Relaxed surfaces of AlIn6As7 (R3)

Miller indices refer to the conventional cell with roughly a = 11.3 Å, c = 10.4 Å. A slab's termination, or an adsorbate's site, needn't be the most stable one. Unless it was free, the lattice is the bulk crystal's, which may come from another functional.

A (21-34) slab (5 Al, 35 As and 30 In atoms), relaxed in r2SCAN+rVV10 with the first 14 atoms held:
70
Lattice="7.3692 0 0 -2.4534 24.316 0 0 0 23.0922" pbc="T T F"
As -1.187 20.028 11.425
As 3.538 2.623 11.547
Al 1.223 3.47 11.548
As 1.236 5.935 11.525
In 1.219 13.863 11.522
In 3.673 20.843 11.51
In 1.192 24.303 11.53
In 6.179 6.959 11.578
In 3.697 10.417 11.6
As 3.712 13.04 11.559
As 1.239 16.485 11.581
In -1.22 17.4 11.588
As 3.678 23.467 11.577
As 6.205 9.597 11.667
As 3.851 2.685 7.036
As 1.387 6.19 6.965
As 6.278 9.721 7.025
As 3.875 23.57 7.016
As 3.649 13.196 7.051
As 1.386 16.428 7.051
As -0.985 20.124 7.181
In 4.017 0.185 7.747
In 6.475 7.213 7.702
In 3.966 10.697 7.737
In 1.566 3.715 7.761
Al 1.545 14.129 7.812
In -0.83 17.59 7.774
In 4.036 21.089 7.786
In 2.413 6.883 9.319
As -0.009 13.055 9.321
In 4.848 13.897 9.311
In 2.39 17.335 9.338
Al -0.032 20.804 9.349
In 4.879 3.429 9.375
As 4.911 6.07 9.435
In -0.052 10.412 9.373
As 2.304 19.982 9.402
As -0.022 23.279 9.42
In 4.903 24.286 9.361
As 2.425 9.513 9.465
As 4.879 16.512 9.458
As 0.029 2.61 9.562
As 0.015 2.642 13.544
As -0.032 12.87 13.635
In 4.857 3.435 13.734
As 4.87 6.074 13.691
In 2.375 6.914 13.746
As 2.284 9.561 13.678
Al -0.046 10.402 13.745
As 2.467 19.955 13.672
In -0.032 20.773 13.713
As -0.009 23.408 13.704
In 7.351 0.006 13.784
In 4.896 13.865 13.796
As 4.93 16.512 13.772
In 2.411 17.336 13.813
In 3.974 10.692 15.317
In 1.495 14.116 15.346
Al -0.894 17.591 15.285
In 4.059 0.215 15.404
In 1.57 3.715 15.35
In 6.501 7.224 15.355
In 4.089 21.057 15.384
As 6.338 9.763 15.91
As -1.028 19.899 16.013
As 3.867 2.718 16.096
As 1.392 6.196 16.117
As 3.795 13.165 16.112
As 1.187 16.613 16.052
As 3.908 23.553 16.13

A (14-50) slab (5 Al, 35 As and 30 In atoms), relaxed in r2SCAN+rVV10 with the first 14 atoms held:
70
Lattice="10.4248 0 0 -3.4749 17.1933 0 0 0 23.0693" pbc="T T F"
As 4.276 17.149 11.424
In 6.909 2.455 11.526
As 1.007 4.912 11.546
Al 3.468 4.912 11.546
As 4.366 9.847 11.542
In 6.992 9.843 11.534
As -2.584 14.723 11.528
In 0.042 14.718 11.536
As 4.276 2.584 11.568
In 0.042 7.37 11.567
As 7.841 7.36 11.567
As 0.801 12.198 11.645
In 3.434 12.299 11.555
In 6.909 17.177 11.557
As 4.212 2.287 6.987
As 0.709 4.778 6.966
As 0.802 12.114 7.019
As -2.664 14.578 6.991
As 7.599 7.377 7.071
As 4.41 9.687 7.079
As 4.162 16.918 7.171
In 3.199 4.575 7.718
In -0.31 7.062 7.712
In -0.169 14.422 7.737
In 6.691 2.082 7.751
Al 6.704 9.497 7.827
In 3.293 11.954 7.758
In 6.695 16.816 7.765
In 0.057 3.746 9.33
In 3.543 8.604 9.341
As 7.798 11.048 9.325
In 0.021 11.091 9.341
In 6.951 13.552 9.31
As 0.898 1.249 9.436
In 3.529 1.278 9.355
As 7.847 3.729 9.402
In 6.927 6.201 9.353
As 0.906 8.619 9.406
As 1.024 16 9.442
Al 3.496 15.994 9.353
As 4.299 6.084 9.543
As 4.309 13.66 9.453
As 4.297 6.124 13.534
As 7.858 3.712 13.642
As 0.844 1.2 13.741
In 3.483 8.638 13.744
As 0.838 8.751 13.682
Al 0.001 11.083 13.735
As 7.956 11.089 13.663
As 4.367 13.505 13.697
As 0.924 16.011 13.67
In 3.558 16.005 13.727
In 3.494 1.284 13.773
In 0.064 3.73 13.757
In 6.933 6.176 13.762
In 6.996 13.552 13.765
In 6.742 9.502 15.346
In 3.171 11.887 15.345
In -0.299 14.417 15.317
Al 6.719 16.865 15.276
In 6.776 2.094 15.368
In 3.26 4.569 15.354
In -0.251 7.068 15.357
As 0.632 12.05 15.91
As -2.777 14.757 16.041
As 4.42 17.024 16.019
As 4.278 2.29 16.11
As 0.771 4.784 16.093
As 7.676 7.194 16.098
As 4.248 9.637 16.086

A (01-12) slab (3 Al, 21 As and 18 In atoms), relaxed in r2SCAN+rVV10 with the first 14 atoms held:
42
Lattice="7.3692 0 0 0 11.2556 0 0 0 27.6396" pbc="T T F"
As 4.979 5.628 11.767
In 2.47 6.412 12.014
As 3.678 1.619 12.331
In 1.192 2.41 12.603
As 2.485 8.856 12.968
In 7.362 9.631 13.245
As 1.085 4.845 13.615
Al 6.139 5.628 13.936
As 0.013 0.781 14.291
In 4.923 1.625 14.643
As 6.152 7.919 14.847
In 3.725 8.846 15.283
As 4.955 4.12 15.486
In 2.446 4.842 15.873
As 5.94 10.438 7.223
As 5.28 8.041 7.479
In 3.985 0.72 8.002
As 3.965 3.324 8.09
In 2.888 8.057 8.468
In 1.621 3.788 9.049
As 2.146 10.479 9.062
Al 7.145 11.084 9.32
As 1.246 6.351 9.603
In 6.083 7.299 9.961
As 7.303 2.18 10.205
In 4.898 3.243 10.622
As 6.114 9.704 11.008
In 3.612 10.483 11.316
As 3.787 0.003 16.397
In 1.245 0.815 16.584
As 2.43 7.244 16.913
In 7.262 7.877 17.283
As 1.165 3.294 17.525
In 5.982 4.059 17.96
As 7.218 10.391 18.121
Al 4.981 0.05 18.649
In 4.101 7.63 18.899
As 6.314 6.351 19.196
In 2.623 2.332 19.471
As 5.181 2.28 19.707
In 1.747 10.931 19.832
As 3.986 9.753 20.351

A (11-23) slab (4 Al, 28 As and 24 In atoms), relaxed in r2SCAN+rVV10 with the first 21 atoms held:
56
Lattice="7.3692 0 0 -1.2267 17.498 0 0 0 25.7581" pbc="T T F"
As 0.013 12.913 10.879
In 4.923 13.82 10.997
As 4.955 16.449 11.155
In 2.446 17.247 11.339
As 3.678 2.346 11.724
In 1.192 3.181 11.779
As 1.085 5.796 12.116
Al 6.139 6.636 12.22
As 6.152 9.085 12.497
In 3.725 10.095 12.675
As 3.752 12.704 13.083
In 1.243 13.525 13.117
As 1.259 16.134 13.395
In 6.135 16.955 13.458
As 0.013 2.052 13.835
In 4.923 2.96 13.954
As 4.955 5.588 14.112
In 2.446 6.387 14.295
As 2.451 8.984 14.681
In -0.034 9.818 14.736
As -0.142 12.433 15.073
As 3.881 3.005 7.23
As 4.964 16.484 7.196
In 4.196 0.45 7.665
As 1.402 6.357 7.664
As 6.343 9.868 8.015
In 1.564 3.787 8.083
In 6.508 7.324 8.512
As 3.992 13.448 8.487
In 4.068 10.843 8.859
As 1.07 16.728 9.116
Al 6.036 17.38 9.119
In 1.651 14.191 9.267
As -0.018 2.356 9.584
In 4.936 3.422 9.615
In 2.438 6.865 10.049
As 4.951 6.015 10.166
As 2.48 9.472 10.44
In -0.014 10.302 10.424
Al 4.885 13.26 15.23
As 4.893 15.723 15.452
In 2.439 16.67 15.707
As 3.727 1.829 16.05
In 1.159 2.567 16.113
As 1.06 5.244 16.256
In 5.966 6.393 16.431
In 4.076 9.964 16.47
In 1.543 13.349 16.837
As 6.35 8.881 17.064
As 3.914 12.4 17.325
In -0.934 16.657 17.311
Al 5.376 2.615 17.626
In 2.938 5.133 17.906
As 1.386 15.697 17.95
As 0.056 1.582 18.313
As 5.302 4.857 18.636
